Relaxed surfaces of NiAlAg (P4mm)

Miller indices refer to the conventional cell with roughly a = 2.9 Å, c = 19.9 Å. A slab's termination, or an adsorbate's site, needn't be the most stable one. Unless it was free, the lattice is the bulk crystal's, which may come from another functional.

A (001) slab (4 Ag, 4 Al and 4 Ni atoms), relaxed in RPBE with the first 6 atoms held:
12
Lattice="2.9281 0 0 0 2.9281 0 0 0 32.5287" pbc="T T F"
Ag 1.464 1.464 5.978
Ag 0 0 8.09
Ag 1.464 1.464 10.249
Ni 0 0 12.1
Al 1.464 1.464 13.44
Ni 0 0 14.926
Al 1.464 1.464 16.36
Ni 0 0 17.817
Al 1.464 1.464 19.262
Ni 0 0 20.722
Al 1.464 1.464 22.169
Ag 0 0 24.055

A (001) slab with O added as an adsorbate (20 Ag, 20 Al, 20 Ni and 1 O atoms), relaxed in RPBE with the first 30 atoms held:
61
Lattice="2.9281 5.8561 0 -5.8561 2.9281 0 0 0 32.5287" pbc="T T F"
Ag -1.464 1.464 5.978
Ag -4.392 4.392 5.978
Ag -1.464 4.392 5.978
Ag 1.464 4.392 5.978
Ag -1.464 7.32 5.978
Ag 0 0 8.09
Ag -2.928 2.928 8.09
Ag 0 2.928 8.09
Ag -2.928 5.856 8.09
Ag 0 5.856 8.09
Ag -1.464 1.464 10.249
Ag -4.392 4.392 10.249
Ag -1.464 4.392 10.249
Ag 1.464 4.392 10.249
Ag -1.464 7.32 10.249
Ni 0 0 12.1
Ni -2.928 2.928 12.1
Ni 0 2.928 12.1
Ni -2.928 5.856 12.1
Ni 0 5.856 12.1
Al -1.464 1.464 13.44
Al -4.392 4.392 13.44
Al -1.464 4.392 13.44
Al 1.464 4.392 13.44
Al -1.464 7.32 13.44
Ni 0 0 14.926
Ni -2.928 2.928 14.926
Ni 0 2.928 14.926
Ni -2.928 5.856 14.926
Ni 0 5.856 14.926
Al -1.464 1.463 16.357
Al -4.391 4.394 16.359
Al -1.466 4.395 16.359
Al 1.467 4.391 16.36
Al -1.467 7.317 16.359
Ni -5.852 2.931 17.821
Ni -2.93 2.925 17.815
Ni -0.004 2.931 17.816
Ni -2.928 5.854 17.828
Ni 0.002 5.853 17.822
Al -1.463 1.462 19.253
Al -4.39 4.385 19.268
Al -1.459 4.39 19.267
Al 1.456 4.389 19.266
Al -1.461 7.328 19.264
Ni -0.019 0.016 20.746
Ni -0.034 2.902 20.748
Ni -2.926 5.857 20.688
Ni -2.89 2.901 20.757
Ni 0.023 5.882 20.753
Al -4.374 4.388 22.135
Al 1.455 4.365 22.138
Al -1.46 4.458 22.149
Al -1.5 7.328 22.133
Al -1.443 1.427 22.218
O -1.355 1.347 24.018
Ag -2.93 3.114 24.118
Ag 0.029 3.296 24.148
Ag -3.123 5.806 24.069
Ag -2.696 8.494 24.238
Ag -0.449 6.037 24.347

A (001) slab (20 Ag, 20 Al and 20 Ni atoms), relaxed in RPBE with the first 30 atoms held:
60
Lattice="2.9281 5.8561 0 -5.8561 2.9281 0 0 0 32.5287" pbc="T T F"
Ag -1.464 1.464 5.978
Ag -4.392 4.392 5.978
Ag -1.464 4.392 5.978
Ag 1.464 4.392 5.978
Ag -1.464 7.32 5.978
Ag 0 0 8.09
Ag -2.928 2.928 8.09
Ag 0 2.928 8.09
Ag -2.928 5.856 8.09
Ag 0 5.856 8.09
Ag -1.464 1.464 10.249
Ag -4.392 4.392 10.249
Ag -1.464 4.392 10.249
Ag 1.464 4.392 10.249
Ag -1.464 7.32 10.249
Ni 0 0 12.1
Ni -2.928 2.928 12.1
Ni 0 2.928 12.1
Ni -2.928 5.856 12.1
Ni 0 5.856 12.1
Al -1.464 1.464 13.44
Al -4.392 4.392 13.44
Al -1.464 4.392 13.44
Al 1.464 4.392 13.44
Al -1.464 7.32 13.44
Ni 0 0 14.926
Ni -2.928 2.928 14.926
Ni 0 2.928 14.926
Ni -2.928 5.856 14.926
Ni 0 5.856 14.926
Al -1.465 1.464 16.359
Al -4.393 4.393 16.358
Al -1.465 4.393 16.359
Al 1.463 4.393 16.359
Al -1.465 7.321 16.359
Ni -0.002 0.001 17.82
Ni -2.931 2.93 17.82
Ni -0.002 2.929 17.82
Ni -2.93 5.856 17.82
Ni -0.002 5.857 17.822
Al -1.467 1.466 19.271
Al -4.395 4.394 19.273
Al -1.468 4.393 19.272
Al 1.461 4.393 19.271
Al -1.468 7.322 19.271
Ni -0.004 0.002 20.733
Ni -2.931 2.93 20.734
Ni -0.005 2.93 20.732
Ni -2.933 5.859 20.734
Ni -0.004 5.859 20.728
Al -1.47 1.464 22.178
Al -4.398 4.395 22.177
Al -1.467 4.396 22.177
Al 1.455 4.398 22.177
Al -1.468 7.322 22.176
Ag -2.935 2.932 24.066
Ag -0.007 2.932 24.069
Ag -2.939 5.86 24.061
Ag -0.018 5.866 24.08
Ag 2.918 5.859 24.067
